Relaxed structures from a DFT study of the reaction O-HfCl3* + OH → O-HfCl2(OH)* + Cl (ligand's substitution by a radical; following O-H* + HfCl4 → O-HfCl3* + HCl; the grafted Hf is bonded to one O and one OH of the surface) on α-cristobalite SiO2(101) with 4.9 single silanols per nm²

They can include metastable forms and reference structures, such as a clean host or a free molecule. Learned potentials proposed many of the starting structures, and made any amorphous part.

A slab (Cl3H16HfO65Si32, net moment 1 μB), relaxed in r2SCAN+rVV10 with the first 40 atoms held:
117
Lattice="12.8567 0 0 -2.0524 12.6918 0 0 0 25" pbc="T T F"
H 7.08 2.814 6
H 3.353 5.987 6
H -0.375 9.16 6
H 8.755 12.333 6
H 1.73 0.184 6.474
H 10.859 3.357 6.474
H 7.132 6.53 6.474
H 3.405 9.703 6.474
O 5.86 1.102 7.332
O 2.133 4.275 7.332
O 11.262 7.448 7.332
O 7.535 10.621 7.332
Si 6.589 2.542 7.355
Si 2.862 5.715 7.355
Si -0.866 8.888 7.355
Si 8.264 12.061 7.355
Si 2.254 0.295 7.843
O 9.267 0.518 7.774
Si 11.383 3.467 7.843
O 5.539 3.691 7.774
Si 7.656 6.64 7.843
O 1.812 6.864 7.774
Si 3.929 9.813 7.843
O 10.941 10.037 7.774
O 0 2.816 7.898
O 9.129 5.989 7.898
O 5.402 9.162 7.898
O 1.675 12.335 7.898
Si 5.232 0.017 8.345
O 2.383 1.84 8.29
Si 1.505 3.19 8.345
O 11.512 5.013 8.29
Si 10.634 6.363 8.345
O 7.785 8.186 8.29
Si 6.907 9.536 8.345
O 4.058 11.358 8.29
O 7.806 2.577 8.414
O 4.078 5.75 8.414
O 0.351 8.923 8.414
O 9.481 12.096 8.414
Si 1.646 8.062 8.847
Si 10.776 11.239 8.844
Si 9.109 1.72 8.85
O 10.409 2.677 8.863
Si 5.378 4.894 8.854
O 6.681 5.848 8.863
O 2.951 9.017 8.868
O -0.771 12.186 8.866
O 5.246 0.628 9.841
O 1.558 3.831 9.823
O 10.668 7.012 9.819
O 6.928 10.156 9.839
O 1.417 7.451 10.324
O 10.525 10.669 10.33
O 8.947 1.143 10.35
O 5.196 4.337 10.361
O 0.197 2.085 11.212
O 9.272 5.303 11.222
Si 4.655 0.379 11.321
Si 0.925 3.53 11.27
Si 10.036 6.73 11.273
O 5.548 8.47 11.288
Si 6.338 9.884 11.315
O 1.854 11.637 11.349
O -0.136 4.689 11.632
O 3.628 1.563 11.699
O 9.008 7.91 11.651
O 5.318 11.076 11.712
Si 1.95 7.602 11.84
Si -1.749 10.817 11.829
Si 9.483 1.346 11.867
Si 5.714 4.517 11.887
O -0.283 10.145 11.88
O 3.428 6.97 11.98
O 10.957 0.725 12.074
O 7.19 3.897 12.07
O 2.086 9.159 12.249
Si 12.508 1.061 12.349
O 9.585 2.907 12.261
O 5.812 6.069 12.329
Si 1.219 10.516 12.328
O -1.576 12.366 12.263
O 5.863 0.431 12.397
O 2.084 3.561 12.396
Si 8.73 4.274 12.355
O 11.22 6.73 12.373
Si 4.932 7.425 12.358
O 7.517 9.892 12.417
O 8.458 0.558 12.833
Si 3.411 2.731 12.805
O 4.694 3.712 12.848
Si -0.35 5.837 12.757
O 0.947 6.806 12.828
Si 8.846 9.044 12.804
O 10.109 10.052 12.834
Si 5.128 12.269 12.784
O -0.148 1.755 13.813
O 8.879 4.96 13.822
O 5.027 8.188 13.792
O 1.245 11.049 13.85
H 0.745 1.72 14.184
H 9.773 5.021 14.182
O -0.706 5.147 14.186
O 3.076 2.118 14.267
H -0.376 4.255 14.338
H 8.36 7.502 14.342
O 8.733 8.386 14.273
O 4.831 11.699 14.283
H 4.43 7.949 14.506
H 5.151 10.822 14.519
H 3.761 1.641 14.764
H 5.639 0.154 15.333
O 4.737 0.249 15.684
Hf 1.558 11.392 15.702
Cl -0.787 12.267 15.954
Cl 2.91 9.525 16.211
Cl 0.489 11.266 18.001

A slab (Cl3H16HfO65Si32, net moment 1 μB), relaxed in r2SCAN+rVV10 with the first 40 atoms held:
117
Lattice="12.8567 0 0 -2.0524 12.6918 0 0 0 25" pbc="T T F"
H 7.08 2.814 6
H 3.353 5.987 6
H -0.375 9.16 6
H 8.755 12.333 6
H 1.73 0.184 6.474
H 10.859 3.357 6.474
H 7.132 6.53 6.474
H 3.405 9.703 6.474
O 5.86 1.102 7.332
O 2.133 4.275 7.332
O 11.262 7.448 7.332
O 7.535 10.621 7.332
Si 6.589 2.542 7.355
Si 2.862 5.715 7.355
Si -0.866 8.888 7.355
Si 8.264 12.061 7.355
Si 2.254 0.295 7.843
O 9.267 0.518 7.774
Si 11.383 3.467 7.843
O 5.539 3.691 7.774
Si 7.656 6.64 7.843
O 1.812 6.864 7.774
Si 3.929 9.813 7.843
O 10.941 10.037 7.774
O 0 2.816 7.898
O 9.129 5.989 7.898
O 5.402 9.162 7.898
O 1.675 12.335 7.898
Si 5.232 0.017 8.345
O 2.383 1.84 8.29
Si 1.505 3.19 8.345
O 11.512 5.013 8.29
Si 10.634 6.363 8.345
O 7.785 8.186 8.29
Si 6.907 9.536 8.345
O 4.058 11.358 8.29
O 7.806 2.577 8.414
O 4.078 5.75 8.414
O 0.351 8.923 8.414
O 9.481 12.096 8.414
Si 1.645 8.062 8.846
Si 10.775 11.24 8.84
Si 9.108 1.719 8.855
O 10.408 2.676 8.862
Si 5.378 4.893 8.857
O 6.681 5.847 8.863
O 2.952 9.015 8.868
O -0.772 12.186 8.867
O 5.269 0.647 9.834
O 1.546 3.83 9.823
O 10.664 7.007 9.823
O 6.945 10.142 9.842
O 1.407 7.457 10.324
O 10.513 10.667 10.322
O 8.945 1.14 10.354
O 5.193 4.347 10.369
O 0.166 2.097 11.222
O 9.279 5.293 11.235
Si 4.674 0.369 11.307
Si 0.911 3.533 11.271
Si 10.037 6.721 11.278
O 5.563 8.457 11.302
Si 6.344 9.877 11.315
O 1.864 11.629 11.261
O -0.133 4.705 11.642
O 3.632 1.542 11.691
O 9.004 7.901 11.661
O 5.324 11.07 11.682
Si 1.945 7.613 11.838
O -0.276 10.157 11.843
Si -1.742 10.827 11.809
Si 9.46 1.328 11.882
Si 5.702 4.513 11.9
O 3.421 6.977 11.967
O 10.94 0.714 12.091
O 7.183 3.906 12.082
O 2.084 9.172 12.244
O -1.58 12.373 12.247
O 9.567 2.891 12.275
Si 1.231 10.541 12.268
O 5.851 0.383 12.41
Si 12.49 1.061 12.356
O 2.083 3.554 12.383
Si 8.726 4.265 12.368
O 5.787 6.061 12.365
O 11.22 6.742 12.379
Si 4.921 7.425 12.367
O 7.521 9.88 12.427
O 8.432 0.542 12.841
Si 3.401 2.711 12.79
Si -0.348 5.852 12.766
O 0.946 6.824 12.834
Si 8.86 9.049 12.797
O 10.132 10.051 12.827
Si 5.119 12.22 12.809
O 4.684 3.689 12.851
O -0.151 1.733 13.825
O 8.885 4.955 13.833
O 4.982 8.2 13.8
O 1.267 11.145 13.771
H 0.745 1.689 14.186
O 3.019 2.094 14.244
H 9.781 4.996 14.192
O -0.71 5.168 14.196
O 8.826 8.422 14.289
O 4.887 11.562 14.269
H -0.351 4.292 14.373
H 8.413 7.561 14.41
H 5.041 10.616 14.355
H 4.378 7.94 14.502
H 3.651 1.546 14.722
H 11.255 9.374 15.013
O -0.723 9.634 15.302
Hf 0.856 10.621 15.558
Cl 2.425 8.98 16.194
Cl 2.299 12.586 16.496
Cl -0.297 12.419 16.846

A slab (Cl3H16HfO65Si32, net moment 1 μB), relaxed in r2SCAN+rVV10 with the first 40 atoms held:
117
Lattice="12.8567 0 0 -2.0524 12.6918 0 0 0 25" pbc="T T F"
H 7.08 2.814 6
H 3.353 5.987 6
H -0.375 9.16 6
H 8.755 12.333 6
H 1.73 0.184 6.474
H 10.859 3.357 6.474
H 7.132 6.53 6.474
H 3.405 9.703 6.474
O 5.86 1.102 7.332
O 2.133 4.275 7.332
O 11.262 7.448 7.332
O 7.535 10.621 7.332
Si 6.589 2.542 7.355
Si 2.862 5.715 7.355
Si -0.866 8.888 7.355
Si 8.264 12.061 7.355
Si 2.254 0.295 7.843
O 9.267 0.518 7.774
Si 11.383 3.467 7.843
O 5.539 3.691 7.774
Si 7.656 6.64 7.843
O 1.812 6.864 7.774
Si 3.929 9.813 7.843
O 10.941 10.037 7.774
O 0 2.816 7.898
O 9.129 5.989 7.898
O 5.402 9.162 7.898
O 1.675 12.335 7.898
Si 5.232 0.017 8.345
O 2.383 1.84 8.29
Si 1.505 3.19 8.345
O 11.512 5.013 8.29
Si 10.634 6.363 8.345
O 7.785 8.186 8.29
Si 6.907 9.536 8.345
O 4.058 11.358 8.29
O 7.806 2.577 8.414
O 4.078 5.75 8.414
O 0.351 8.923 8.414
O 9.481 12.096 8.414
Si 1.647 8.064 8.847
Si 9.105 1.717 8.858
O 10.406 2.673 8.865
Si 5.377 4.894 8.854
O 6.681 5.847 8.864
O 2.953 9.017 8.866
Si 10.783 11.239 8.852
O -0.775 12.198 8.861
O 5.227 0.664 9.827
O 1.525 3.841 9.816
O 10.629 6.993 9.831
O 6.975 10.175 9.822
O 1.424 7.474 10.333
O 10.624 10.66 10.35
O 8.914 1.141 10.361
O 5.176 4.342 10.359
O 0.045 2.184 11.218
Si 0.84 3.594 11.249
O 5.523 8.477 11.189
O 1.729 11.697 11.248
Si 4.569 0.418 11.278
O 9.232 5.327 11.304
Si 9.993 6.76 11.295
Si 6.31 9.892 11.254
O -0.169 4.806 11.583
O 8.975 7.964 11.649
O 5.261 11.086 11.563
O 3.584 1.629 11.675
Si 9.39 1.328 11.902
Si 5.66 4.542 11.894
Si 1.926 7.677 11.855
Si -1.759 10.891 11.883
O 3.404 7.049 12.037
O 10.87 0.737 12.141
O 7.124 3.914 12.11
O 2.066 9.242 12.224
O -0.298 10.267 12.167
O -1.638 12.464 12.229
O 9.472 2.885 12.305
O 5.779 6.103 12.304
Si 4.933 7.474 12.314
O 5.768 0.388 12.373
Si 12.418 1.134 12.362
O 1.998 3.607 12.372
Si 8.664 4.281 12.413
O 11.179 6.801 12.393
O 7.428 9.909 12.415
Si 1.257 10.634 12.385
Si 5.024 12.21 12.691
O 8.355 0.485 12.84
Si 3.327 2.789 12.786
O 4.604 3.776 12.848
Si -0.378 5.913 12.75
O 0.909 6.896 12.839
Si 8.793 9.105 12.796
O 10.024 10.146 12.825
O 5.132 8.291 13.716
O -0.205 1.821 13.822
O 1.629 11.272 13.82
O 8.8 4.932 13.892
H 5.069 10.469 14.108
O 4.649 11.348 14.079
H 0.694 1.769 14.176
O 2.945 2.177 14.236
H 9.692 5.073 14.233
O -0.709 5.181 14.162
H -0.39 4.281 14.286
O 8.701 8.474 14.278
H 8.101 7.737 14.421
H 4.528 8.093 14.444
H 3.666 1.849 14.796
Hf 2.694 11.469 15.434
Cl 5.527 1.037 15.63
Cl 2.782 8.886 15.688
O 1.315 11.621 16.695
Cl 4.409 10.416 17.045
H 0.608 11.67 17.332

A slab (Cl2H16HfO65Si32), relaxed in r2SCAN+rVV10 with the first 40 atoms held:
116
Lattice="12.8567 0 0 -2.0524 12.6918 0 0 0 25" pbc="T T F"
H 7.08 2.814 6
H 3.353 5.987 6
H -0.375 9.16 6
H 8.755 12.333 6
H 1.73 0.184 6.474
H 10.859 3.357 6.474
H 7.132 6.53 6.474
H 3.405 9.703 6.474
O 5.86 1.102 7.332
O 2.133 4.275 7.332
O 11.262 7.448 7.332
O 7.535 10.621 7.332
Si 6.589 2.542 7.355
Si 2.862 5.715 7.355
Si -0.866 8.888 7.355
Si 8.264 12.061 7.355
Si 2.254 0.295 7.843
O 9.267 0.518 7.774
Si 11.383 3.467 7.843
O 5.539 3.691 7.774
Si 7.656 6.64 7.843
O 1.812 6.864 7.774
Si 3.929 9.813 7.843
O 10.941 10.037 7.774
O 0 2.816 7.898
O 9.129 5.989 7.898
O 5.402 9.162 7.898
O 1.675 12.335 7.898
Si 5.232 0.017 8.345
O 2.383 1.84 8.29
Si 1.505 3.19 8.345
O 11.512 5.013 8.29
Si 10.634 6.363 8.345
O 7.785 8.186 8.29
Si 6.907 9.536 8.345
O 4.058 11.358 8.29
O 7.806 2.577 8.414
O 4.078 5.75 8.414
O 0.351 8.923 8.414
O 9.481 12.096 8.414
Si 1.646 8.062 8.846
Si 9.106 1.719 8.855
O 10.408 2.673 8.865
Si 5.378 4.896 8.857
O 6.683 5.845 8.862
O 2.951 9.018 8.866
Si 10.781 11.238 8.85
O -0.775 12.195 8.862
O 5.236 0.647 9.836
O 1.529 3.828 9.823
O 10.64 7.003 9.825
O 6.973 10.166 9.825
O 1.414 7.459 10.325
O 10.602 10.658 10.345
O 8.912 1.149 10.359
O 5.184 4.368 10.373
O 0.063 2.165 11.232
O 5.507 8.465 11.183
Si 4.569 0.406 11.284
Si 0.855 3.577 11.263
O 9.243 5.315 11.266
Si 9.994 6.752 11.28
Si 6.304 9.872 11.255
O 1.71 11.695 11.254
O -0.16 4.785 11.601
O 8.964 7.945 11.633
O 5.267 11.082 11.561
O 3.601 1.63 11.673
Si 1.918 7.659 11.845
Si 9.397 1.338 11.896
Si 5.663 4.572 11.91
Si 11.072 10.872 11.88
O 3.393 7.036 12.032
O 10.871 0.737 12.129
O 7.131 3.948 12.123
O -0.322 10.233 12.134
O 2.058 9.229 12.2
O -1.646 12.44 12.242
O 9.475 2.892 12.309
O 5.768 6.127 12.348
Si 4.908 7.495 12.343
O 5.753 0.353 12.398
Si 12.42 1.117 12.371
O 2.01 3.587 12.391
Si 8.678 4.296 12.401
O 11.174 6.79 12.383
O 7.42 9.887 12.419
Si 1.226 10.604 12.357
Si 5.042 12.21 12.683
O 8.355 0.502 12.831
Si 3.351 2.781 12.796
Si -0.385 5.905 12.751
O 0.9 6.89 12.836
Si 8.78 9.072 12.793
O 10.004 10.124 12.821
O 4.618 3.779 12.853
O 5.082 8.345 13.712
O -0.219 1.795 13.835
O 1.573 11.21 13.817
O 8.852 4.981 13.863
H 5.132 10.474 14.119
O 4.71 11.354 14.088
H 0.658 1.7 14.228
O 3.006 2.147 14.245
H 9.751 5.055 14.209
O -0.737 5.193 14.169
H -0.365 4.322 14.344
H 8.297 7.535 14.342
O 8.688 8.409 14.259
H 4.416 8.455 14.417
H 3.728 1.822 14.803
Hf 2.761 11.294 15.325
O 3.6 9.524 15.632
Cl 5.497 0.849 15.82
H 3.308 8.991 16.377
Cl 1.271 11.062 17.115
